Relaxed structures from a DFT study of an O vacancy near the interface of amorphous HfO2 on amorphous In3GaZn2O8

They can include metastable forms and reference structures, such as a clean host or a free molecule. Learned potentials proposed many of the starting structures, and made any amorphous part.

A periodic cell (Ga10Hf40In30O159Zn20, charge +2), relaxed in HSE06:
259
Lattice="11 0 0 0 11 0 0 0 26.6804" pbc="T T T"
O 4.295 5.761 0.311
In 1.691 9.232 0.26
O 5.034 0.005 0.51
Ga 0.802 4.063 0.738
O 3.453 8.274 0.701
In 9.608 1.81 0.948
O 10.473 5.373 0.888
Zn 5.051 1.866 1.101
O 0.385 7.763 1.101
O 6.999 5.29 1.42
Zn 6.876 7.376 1.418
O 7.399 9.661 1.466
O 8.831 7.342 1.561
In 9.586 9.379 1.781
In 1.87 0.925 1.948
O 0.576 2.575 1.893
O 1.911 5.053 1.948
O 0.67 10.194 1.885
In 4.824 9.51 1.956
In 3.633 6.515 2.096
Zn 7.186 0.39 2.333
In 8.871 5.247 2.332
O 3.543 2.124 2.429
Ga 0.708 6.446 2.392
O 9.207 0.392 2.462
O 6.423 2.272 2.507
Zn 5.915 4.121 2.459
O 5.348 7.615 2.748
O 9.149 3.189 2.757
O 3.084 10.392 2.917
Zn 3.001 3.801 3.224
O 2.09 7.341 3.264
O 4.573 5.033 3.448
O 10.462 5.953 3.634
O 5.726 10.688 3.559
In 1.502 9.235 3.684
Zn 4.168 0.829 3.863
O 10.227 9.088 3.883
Zn 7.739 2.438 3.969
In 10.986 3.325 3.979
O 7.864 5.61 4.227
O 0.653 1.249 4.277
In 9.902 0.122 4.489
In 9.183 7.374 4.627
O 1.84 3.947 4.724
In 5.725 6.581 4.659
O 7.965 0.669 4.925
O 7.234 8.09 4.865
In 6.584 9.927 5.326
O 3.441 1.26 5.544
O 9.771 3.639 5.612
O 7.04 3.084 5.692
O 3.788 6.911 5.699
O 1.815 9.322 5.74
Ga 8.065 4.638 5.835
In 1.498 1.031 6.237
In 2.608 5.215 6.151
O 6.299 5.511 6.345
O 4.713 9.674 6.388
O 10.581 0.032 6.498
O 9.869 7.832 6.523
Ga 3.293 8.466 6.55
In 7.614 1.413 6.94
Zn 5.484 3.588 6.902
Zn 0.216 9.157 6.867
Ga 4.234 0.373 6.97
O 7.435 10.345 7.19
O 5.548 1.569 7.39
O 0.99 5.426 7.385
O 3.815 4.295 7.522
O 8.788 5.221 7.468
In 10.557 3.897 7.618
O 0.824 2.183 7.921
Ga 9.165 6.941 7.918
O 2.702 0.252 7.964
O 9.079 2.28 8.076
Zn 6.342 6.042 8.156
O 2.728 8.1 8.291
In 10.309 0.584 8.575
O 0.39 9.728 8.74
O 6.308 4.096 8.837
Zn 1.485 6.621 8.802
O 7.579 7.5 8.753
In 7.003 9.615 9.045
Zn 2.135 1.904 9.338
O 10.474 6.963 9.269
Zn 5.428 1.367 9.4
O 5.068 10.431 9.537
In 4.264 4.494 9.571
In 2.459 9.783 9.579
O 7.291 1.31 9.697
In 8.02 3.389 9.729
O 8.998 10.034 9.745
O 10.05 4.219 9.784
O 5.247 6.418 9.82
O 3.964 2.468 9.871
Ga 10.382 8.749 10.071
O 2.574 5.806 10.274
O 10.439 1.077 10.615
O 2.244 0.467 10.792
Ga 9.841 5.875 10.807
In 7.005 7.019 10.95
O 1.016 8.558 10.966
O 6.612 9.019 11.12
In 8.454 0.6 11.219
O 1.666 3.013 11.169
O 8.055 5.286 11.204
In 3.818 7.218 11.163
O 9.225 7.694 11.299
In 10.63 2.998 11.543
O 3.569 9.174 11.458
Ga 5.161 10.146 11.461
O 8.53 2.703 11.741
In 3.531 1.939 11.895
Zn 0.731 0.325 11.977
O 4.044 4.139 12.036
In 2.016 4.841 12.105
O 5.391 0.885 12.197
O 10.871 5.184 12.212
O 5.419 6.761 12.536
Zn 8.125 4.176 12.934
O 7.964 10.645 12.939
In 1.15 8.348 12.989
In 9.05 8.724 13.085
O 10.726 9.985 13.065
Ga 5.014 5.097 13.232
O 2.588 6.699 13.196
O 10.829 1.732 13.311
O 2.6 1.042 13.572
O 5.208 9.868 13.67
O 6.433 4.108 13.755
O 10.6 7.316 13.939
O 1.395 3.996 13.975
Zn 5.875 8.061 13.966
O 7.711 7.661 14.12
Hf 6.411 0.416 14.152
Zn 3.409 10.394 14.31
Zn 9.917 0.317 14.391
O 9.294 4.378 14.497
Hf 0.014 5.451 14.509
Hf 1.285 2.098 14.719
O 2.182 8.842 14.756
O 4.358 5.32 14.977
O 5.282 1.924 15.052
O 8.233 0.503 15.277
Hf 3.151 7.008 15.31
O 0.536 0.297 15.613
Zn 8.391 6.731 15.61
Hf 5.848 3.893 15.723
O 4.886 7.996 15.656
O 1.525 5.988 15.909
O 2.74 2.348 16.11
O 6.025 10.785 16.171
O 7.488 2.749 16.326
O 3.223 10.711 16.281
O 0.23 3.308 16.421
O 7.099 5.359 16.387
O 10.061 5.887 16.387
Hf 9.17 3.844 16.527
Hf 1.434 9.856 16.664
Hf 4.423 1.238 16.827
O 7.646 7.925 17.042
Hf 7.784 0.864 17.209
Hf 5.812 8.939 17.183
O 4.807 3.379 17.341
O 2.533 7.895 17.316
O 10.812 8.432 17.319
Hf 1.92 3.225 17.703
Hf 0.734 6.662 17.699
O 9.441 10.711 17.663
O 9.291 2.144 18.099
O 8.699 4.647 18.249
O 5.973 1.25 18.33
Hf 7.065 6.045 18.343
Hf 9.012 8.829 18.339
O 5.343 7.371 18.408
O 4.519 9.874 18.502
O 7.223 9.985 18.517
O 1.317 10.774 18.462
O 3.302 1.913 18.615
O 1.945 5.034 18.564
O 0.754 2.284 19.008
Hf 10.489 0.592 19.177
O 6.021 4.811 19.339
Hf 5.247 2.998 19.435
O 10.68 5.78 19.431
Hf 3.626 8.133 19.378
O 8.364 7.18 19.477
Hf 9.966 3.636 19.555
O 1.462 7.664 19.656
O 10.036 9.499 19.95
Hf 5.891 10.685 20.015
Hf 2.518 0.685 20.081
O 6.818 2.447 20.518
O 3.566 6.459 20.536
Hf 1.484 5.714 20.603
O 4.496 1.025 20.687
O 9.788 1.894 20.676
O 2.682 9.692 20.681
O 8.658 4.489 20.76
O 5.033 9.009 20.886
O 0.637 0.206 20.951
O 4.294 3.674 21.133
O 0.408 3.969 21.085
Hf 9.271 6.338 21.156
Hf 0.682 9.075 21.171
O 7.303 10.615 21.37
O 2.268 1.94 21.69
O 0.093 6.971 21.796
Hf 7.412 3.488 22.04
Hf 0.284 2.099 22.109
O 8.027 7.602 22.086
Hf 4.35 5.49 22.202
O 6.368 5.22 22.395
O 2.22 5.635 22.495
Hf 3.877 9.14 22.596
Hf 4.121 2.153 22.655
Hf 8.192 9.517 22.665
O 1.941 8.551 22.781
O 10.218 9.395 22.758
O 4.169 0.044 23.098
O 8.831 5.36 23.069
O 4.737 7.358 23.225
O 6.152 2.346 23.265
O 8.874 2.607 23.253
O 4.003 4.055 23.612
O 0.592 0.657 23.707
O 0.408 3.221 23.816
Hf 7.242 6.579 23.809
Hf 1.338 6.859 23.817
O 7.254 8.635 24.249
O 8.611 10.902 24.223
Hf 9.699 4.198 24.542
O 3.193 1.83 24.555
Hf 7.522 1.677 24.672
Hf 10.498 10.23 24.685
O 3.741 9.199 24.822
O 6.121 0.175 24.92
O 10.911 5.905 24.875
O 5.732 5.808 24.997
O 2.786 6.3 25.02
O 0.579 8.496 25.219
Hf 4.112 0.115 25.258
Hf 1.155 1.884 25.268
O 8.003 3.503 25.448
O 8.396 6.233 25.474
Hf 3.826 4.322 25.592
Hf 4.465 7.387 25.594
Hf 7.27 9.883 26.08
O 10.829 0.549 26.176
O 10.563 3.102 26.193
O 9.277 9.136 26.198
O 2.133 3.506 26.264
Zn 6.73 4.669 26.301
O 5.239 3.173 26.389
Hf 10.006 7.095 26.352
O 2.361 0.285 26.493
O 6.027 8.286 26.545
O 7.939 0.952 26.602

A periodic cell (Ga10Hf40In30O159Zn20), relaxed in HSE06:
259
Lattice="11 0 0 0 11 0 0 0 26.6804" pbc="T T T"
O 4.346 5.783 0.327
In 1.716 9.243 0.268
O 5.045 0.03 0.53
O 3.477 8.289 0.718
Ga 0.831 4.076 0.754
O 10.509 5.396 0.92
In 9.639 1.824 0.956
Zn 5.067 1.888 1.107
O 0.404 7.788 1.118
O 7.033 5.31 1.427
Zn 6.901 7.396 1.42
O 7.429 9.675 1.469
O 8.854 7.358 1.566
In 9.609 9.4 1.793
In 1.903 0.944 1.933
O 0.602 2.59 1.914
O 0.696 10.217 1.899
O 1.94 5.068 1.965
In 4.85 9.522 1.958
In 3.659 6.53 2.104
Zn 7.214 0.416 2.305
O 3.561 2.155 2.436
Zn 5.937 4.136 2.441
In 8.897 5.275 2.355
Ga 0.731 6.462 2.4
O 9.233 0.415 2.483
O 6.446 2.289 2.514
O 9.174 3.214 2.774
O 5.378 7.63 2.758
O 3.108 10.411 2.923
Zn 3.023 3.823 3.271
O 2.115 7.365 3.262
O 4.605 5.042 3.442
O 5.763 10.709 3.55
O 10.49 5.983 3.657
In 1.521 9.255 3.693
Zn 4.203 0.846 3.85
O 10.245 9.104 3.884
Zn 7.766 2.446 3.973
In 0.002 3.351 4.005
O 7.892 5.633 4.242
O 0.65 1.283 4.315
In 9.928 0.121 4.526
In 5.755 6.586 4.663
In 9.221 7.395 4.67
O 1.847 3.995 4.756
O 7.995 0.683 4.945
O 7.263 8.104 4.87
In 6.614 9.942 5.325
O 3.454 1.313 5.51
O 9.799 3.68 5.641
O 7.063 3.1 5.686
O 3.815 6.909 5.673
O 1.825 9.298 5.742
Ga 8.087 4.659 5.855
In 2.593 5.26 6.22
In 1.512 1.104 6.258
O 4.721 9.708 6.323
O 6.311 5.52 6.351
O 10.63 0.016 6.533
Ga 3.331 8.469 6.514
O 9.887 7.909 6.552
Ga 4.242 0.403 6.918
Zn 5.503 3.598 6.877
In 7.612 1.427 6.955
Zn 0.299 9.158 6.98
O 7.421 10.363 7.205
O 5.553 1.573 7.399
O 3.829 4.263 7.495
O 8.807 5.298 7.457
O 1.012 5.498 7.484
In 10.567 3.959 7.665
O 2.721 0.274 7.915
O 0.838 2.235 7.921
Ga 9.143 7.03 7.943
O 9.07 2.302 8.071
Zn 6.358 6.052 8.171
O 2.803 8.104 8.245
In 10.292 0.568 8.573
O 7.533 7.547 8.739
O 6.329 4.081 8.81
O 0.466 9.754 8.867
Zn 1.466 6.71 8.977
In 7.025 9.653 9.088
O 10.404 7.008 9.29
Zn 5.418 1.319 9.415
Zn 2.124 1.92 9.359
In 4.299 4.462 9.542
In 2.604 9.775 9.53
O 5.013 10.387 9.573
O 7.286 1.251 9.725
In 8.015 3.353 9.748
O 9.028 10.034 9.737
O 10.028 4.225 9.79
O 5.261 6.415 9.828
O 3.978 2.451 9.884
O 2.654 5.647 10.247
Ga 10.494 8.791 10.262
O 10.417 1.187 10.525
O 2.308 0.438 10.743
O 1.316 8.025 10.714
Ga 9.793 5.894 10.778
In 6.997 7.044 10.984
In 3.768 7.173 11.133
O 1.643 2.955 11.187
O 8.003 5.259 11.165
O 6.638 9.061 11.157
In 8.512 0.574 11.251
O 9.157 7.653 11.325
O 3.567 9.139 11.532
Ga 5.158 10.122 11.536
In 10.603 3.021 11.578
O 8.508 2.697 11.767
Zn 0.75 0.378 11.854
In 3.559 1.912 11.918
O 4.04 4.06 12.107
In 2.027 4.776 12.104
O 10.794 9.68 12.088
O 5.422 0.877 12.218
O 10.868 5.221 12.167
O 5.401 6.742 12.542
In 1.311 8.311 12.787
Zn 8.041 4.201 12.906
O 8.055 10.692 13.027
In 9.113 8.79 13.081
O 10.83 1.523 13.165
O 2.599 6.59 13.165
Ga 4.968 5.091 13.27
O 2.624 1.005 13.562
O 5.203 9.854 13.666
O 6.388 4.098 13.804
O 10.687 7.481 13.856
O 1.244 3.941 13.954
Zn 5.866 8.047 13.975
O 7.725 7.741 14.102
Hf 6.365 0.414 14.207
Zn 3.376 10.363 14.328
O 9.194 4.58 14.418
Hf 10.963 5.572 14.37
O 2.23 8.768 14.649
Zn 9.801 0.757 14.714
Hf 1.21 2.041 14.681
O 4.314 5.301 15.007
O 5.226 1.928 15.097
Hf 3.129 6.995 15.344
O 8.081 0.485 15.388
O 0.498 10.969 15.397
Zn 8.284 6.721 15.576
O 10.481 2.468 15.685
O 4.889 7.978 15.669
Hf 5.819 3.905 15.776
O 1.469 5.941 15.815
O 2.491 2.388 16.222
O 5.876 10.763 16.18
O 9.996 5.945 16.25
O 3.127 10.721 16.284
O 7.488 2.826 16.396
Hf 9.26 3.868 16.447
O 6.951 5.453 16.394
Hf 1.375 9.752 16.676
Hf 4.35 1.212 16.843
O 7.643 7.941 17.068
Hf 5.811 8.932 17.197
Hf 7.784 0.938 17.318
O 4.665 3.392 17.345
O 2.482 7.844 17.264
O 10.784 8.325 17.379
O 0.214 4.167 17.628
Hf 0.631 6.45 17.636
O 9.456 10.711 17.679
Hf 2.029 3.307 17.905
O 9.268 2.114 18.227
O 8.663 4.678 18.22
O 5.944 1.272 18.324
Hf 9.031 8.829 18.349
Hf 7.089 6.026 18.355
O 5.313 7.382 18.425
O 4.495 9.88 18.523
O 7.214 10.026 18.524
O 1.285 10.691 18.472
O 3.365 1.867 18.668
O 0.904 2.155 19.125
Hf 10.49 0.586 19.227
O 5.997 4.804 19.332
Hf 5.234 3 19.446
Hf 10.082 3.702 19.442
Hf 3.615 8.126 19.377
O 10.703 5.886 19.512
O 8.357 7.2 19.501
O 1.509 7.711 19.744
O 10.021 9.504 19.998
Hf 5.884 10.685 20.029
Hf 2.499 0.682 20.093
O 6.824 2.442 20.511
Hf 1.53 5.784 20.648
O 3.611 6.504 20.612
O 4.513 1.03 20.726
O 9.842 1.958 20.698
O 8.726 4.507 20.734
O 2.711 9.714 20.733
O 5.057 9.011 20.903
O 0.639 0.197 21.002
O 0.485 4.008 21.063
Hf 9.308 6.351 21.142
O 4.321 3.68 21.168
Hf 0.706 9.083 21.188
O 7.306 10.627 21.387
O 2.304 1.932 21.722
O 0.108 6.995 21.884
Hf 7.485 3.493 21.99
Hf 0.322 2.152 22.085
O 8.049 7.614 22.103
Hf 4.393 5.487 22.225
O 6.414 5.217 22.391
O 2.266 5.651 22.546
Hf 3.9 9.146 22.596
Hf 4.158 2.149 22.659
Hf 8.211 9.527 22.668
O 1.962 8.573 22.821
O 10.229 9.411 22.796
O 4.21 0.039 23.123
O 8.865 5.369 23.08
O 6.198 2.363 23.261
O 8.897 2.622 23.273
O 4.779 7.373 23.262
O 4.039 4.055 23.642
O 0.603 0.683 23.724
O 0.428 3.252 23.824
Hf 7.274 6.587 23.801
Hf 1.355 6.878 23.83
O 8.621 10.916 24.248
O 7.282 8.648 24.266
Hf 9.721 4.218 24.549
O 3.214 1.829 24.567
Hf 7.542 1.707 24.671
Hf 10.518 10.255 24.688
O 3.752 9.209 24.847
O 6.141 0.2 24.943
O 10.939 5.918 24.909
O 5.763 5.817 25.001
O 2.81 6.318 25.058
O 0.595 8.516 25.242
Hf 4.133 0.123 25.268
Hf 1.173 1.907 25.263
O 8.039 3.513 25.478
O 8.422 6.25 25.484
Hf 3.85 4.348 25.608
Hf 4.496 7.402 25.589
Hf 7.303 9.901 26.077
O 10.851 0.578 26.193
O 10.595 3.128 26.212
O 9.304 9.156 26.215
O 2.164 3.518 26.282
Zn 6.763 4.693 26.304
O 5.267 3.201 26.41
Hf 10.03 7.115 26.364
O 2.381 0.296 26.508
O 7.959 0.97 26.626
O 6.046 8.315 26.559

A periodic cell (Ga10Hf40In30O159Zn20, charge +1, net moment 1 μB), relaxed in HSE06:
259
Lattice="11 0 0 0 11 0 0 0 26.6804" pbc="T T T"
O 4.367 5.784 0.332
In 1.726 9.255 0.292
O 5.066 0.031 0.532
O 3.489 8.295 0.717
Ga 0.834 4.09 0.756
O 10.503 5.399 0.916
In 9.643 1.836 0.962
Zn 5.08 1.893 1.116
O 0.409 7.792 1.12
O 7.041 5.311 1.425
Zn 6.901 7.394 1.431
O 7.436 9.693 1.476
O 8.854 7.367 1.561
In 9.61 9.41 1.8
In 1.9 0.955 1.948
O 0.603 2.6 1.909
O 0.695 10.226 1.903
O 1.944 5.081 1.963
In 4.854 9.529 1.97
In 3.663 6.533 2.107
Zn 7.22 0.417 2.344
O 3.566 2.16 2.436
In 8.901 5.278 2.358
Ga 0.737 6.472 2.41
O 9.239 0.424 2.486
O 6.454 2.294 2.516
Zn 5.948 4.143 2.452
O 9.178 3.217 2.77
O 5.38 7.635 2.759
O 3.108 10.416 2.92
Zn 3.027 3.828 3.271
O 2.122 7.378 3.261
O 4.607 5.046 3.441
O 5.757 10.71 3.562
O 10.49 5.991 3.657
In 1.521 9.264 3.702
Zn 4.2 0.853 3.854
O 10.244 9.106 3.886
Zn 7.776 2.456 3.976
In 0.001 3.351 4.007
O 7.889 5.632 4.24
O 0.652 1.28 4.308
In 9.926 0.124 4.528
O 1.843 4 4.749
In 5.748 6.588 4.666
In 9.217 7.397 4.673
O 7.99 0.68 4.938
O 7.26 8.102 4.871
In 6.61 9.936 5.335
O 3.444 1.311 5.511
O 9.786 3.667 5.636
O 7.052 3.1 5.681
O 3.807 6.906 5.674
O 1.823 9.303 5.749
Ga 8.077 4.659 5.853
In 2.582 5.26 6.22
In 1.505 1.099 6.259
O 6.304 5.517 6.349
O 4.717 9.703 6.331
O 10.624 0.014 6.531
Ga 3.326 8.465 6.517
O 9.88 7.907 6.556
Ga 4.233 0.399 6.914
In 7.603 1.427 6.943
Zn 5.491 3.594 6.867
Zn 0.292 9.154 6.978
O 7.42 10.363 7.21
O 5.546 1.568 7.395
O 3.817 4.254 7.487
O 8.8 5.293 7.453
O 0.999 5.489 7.484
In 10.553 3.95 7.661
O 2.715 0.273 7.919
O 0.822 2.227 7.921
Ga 9.132 7.024 7.942
O 9.053 2.294 8.073
Zn 6.348 6.047 8.168
O 2.793 8.095 8.246
In 10.273 0.56 8.567
O 7.521 7.54 8.741
O 6.316 4.077 8.806
O 0.45 9.749 8.867
Zn 1.453 6.702 8.971
In 7.014 9.645 9.087
Zn 2.117 1.907 9.348
O 10.389 6.998 9.293
Zn 5.405 1.312 9.403
In 4.289 4.454 9.529
In 2.591 9.766 9.526
O 5.006 10.379 9.582
O 7.267 1.245 9.74
In 7.992 3.339 9.749
O 9.012 10.024 9.743
O 10.003 4.217 9.788
O 5.248 6.411 9.826
O 3.967 2.444 9.882
O 2.645 5.638 10.241
Ga 10.476 8.779 10.252
O 10.396 1.173 10.523
O 2.297 0.426 10.741
O 1.308 8.019 10.704
Ga 9.768 5.879 10.777
In 6.981 7.033 10.978
In 3.757 7.167 11.127
O 1.625 2.937 11.183
O 7.978 5.243 11.178
O 6.634 9.055 11.17
In 8.494 0.559 11.257
O 9.137 7.634 11.324
O 3.559 9.131 11.544
Ga 5.15 10.113 11.535
In 10.583 3.009 11.556
Zn 0.729 0.357 11.829
O 8.492 2.684 11.777
In 3.545 1.899 11.908
O 4.029 4.04 12.112
In 2.019 4.761 12.085
O 10.771 9.665 12.083
O 5.411 0.869 12.241
O 10.854 5.202 12.16
O 5.387 6.721 12.549
In 1.285 8.291 12.77
Zn 7.993 4.176 12.909
In 9.093 8.772 13.074
O 8.052 10.691 13.052
O 10.807 1.498 13.158
O 2.582 6.576 13.153
Ga 4.951 5.072 13.276
O 2.616 0.993 13.556
O 5.196 9.842 13.674
O 10.668 7.453 13.846
O 1.246 3.92 13.938
O 6.356 4.076 13.857
Zn 5.843 8.031 13.971
O 7.705 7.754 14.12
Hf 6.351 0.408 14.202
Hf 10.942 5.54 14.339
Zn 3.356 10.339 14.29
O 9.152 4.581 14.415
Hf 1.178 2.024 14.639
O 2.199 8.761 14.627
Zn 9.78 0.74 14.7
O 4.278 5.282 15.011
O 5.21 1.913 15.158
Hf 3.095 6.988 15.309
O 8.063 0.547 15.396
O 0.473 10.965 15.404
Zn 8.264 6.702 15.562
O 10.48 2.506 15.678
O 4.864 7.948 15.675
Hf 5.749 3.903 15.813
O 1.452 5.91 15.778
O 2.455 2.24 16.22
O 9.992 5.94 16.23
O 5.884 10.726 16.178
O 3.145 10.634 16.27
Hf 9.217 3.855 16.432
O 6.932 5.442 16.4
O 7.442 2.853 16.452
Hf 1.361 9.739 16.663
Hf 4.349 1.109 16.855
O 7.64 7.925 17.079
O 2.401 7.784 17.23
Hf 5.808 8.9 17.183
Hf 7.794 0.957 17.329
O 10.734 8.329 17.347
O 4.48 3.458 17.369
Hf 0.572 6.483 17.56
O 0.378 4.24 17.671
O 9.454 10.733 17.693
Hf 2.163 3.25 17.832
O 9.316 2.158 18.185
O 8.735 4.723 18.203
O 5.953 1.28 18.313
Hf 7.115 6.026 18.348
Hf 9.01 8.853 18.372
O 5.318 7.384 18.452
O 4.498 9.889 18.515
O 7.211 10.026 18.525
O 1.299 10.667 18.468
O 3.411 1.798 18.665
O 0.975 2.15 19.076
Hf 10.532 0.612 19.201
O 6.022 4.769 19.272
Hf 10.163 3.733 19.412
Hf 5.26 2.977 19.467
O 10.765 5.931 19.501
O 8.367 7.208 19.51
Hf 3.663 8.158 19.45
O 1.571 7.76 19.797
O 10.041 9.511 19.995
Hf 5.892 10.676 20.031
Hf 2.517 0.689 20.115
O 6.867 2.452 20.503
O 3.606 6.422 20.559
O 4.546 1.036 20.738
O 9.899 2 20.662
O 8.782 4.515 20.711
Hf 1.526 5.859 20.733
O 2.737 9.753 20.778
O 5.052 8.99 20.905
O 0.645 0.22 20.998
O 0.573 4.026 21.017
Hf 9.318 6.365 21.142
O 4.334 3.678 21.156
Hf 0.715 9.123 21.207
O 7.305 10.613 21.386
O 2.325 1.938 21.732
O 0.124 7.001 21.898
Hf 7.53 3.512 21.984
Hf 0.343 2.168 22.092
O 8.069 7.62 22.109
Hf 4.409 5.492 22.233
O 6.429 5.229 22.366
O 2.283 5.702 22.585
Hf 3.902 9.169 22.638
Hf 4.185 2.159 22.674
Hf 8.222 9.533 22.68
O 1.969 8.599 22.839
O 10.243 9.418 22.802
O 4.227 0.062 23.137
O 8.871 5.364 23.063
O 6.225 2.384 23.241
O 4.772 7.375 23.246
O 8.932 2.627 23.26
O 4.051 4.068 23.637
O 0.608 0.705 23.72
O 0.452 3.28 23.815
Hf 7.285 6.592 23.802
Hf 1.367 6.921 23.891
O 8.634 10.926 24.241
O 7.28 8.655 24.264
O 3.232 1.849 24.576
Hf 9.736 4.233 24.553
Hf 7.56 1.715 24.663
Hf 10.527 10.273 24.7
O 3.779 9.221 24.849
O 6.153 0.22 24.942
O 10.941 5.938 24.916
O 5.768 5.823 24.991
O 2.816 6.337 25.09
Hf 4.146 0.142 25.287
Hf 1.186 1.923 25.267
O 0.612 8.539 25.254
O 8.043 3.529 25.455
O 8.43 6.252 25.472
Hf 3.861 4.352 25.615
Hf 4.515 7.41 25.606
Hf 7.307 9.921 26.09
O 10.867 0.591 26.194
O 10.601 3.136 26.202
O 9.307 9.168 26.212
O 2.169 3.535 26.281
Zn 6.768 4.694 26.304
O 5.274 3.199 26.405
Hf 10.022 7.126 26.381
O 2.392 0.308 26.512
O 7.978 0.985 26.611
O 6.064 8.319 26.564
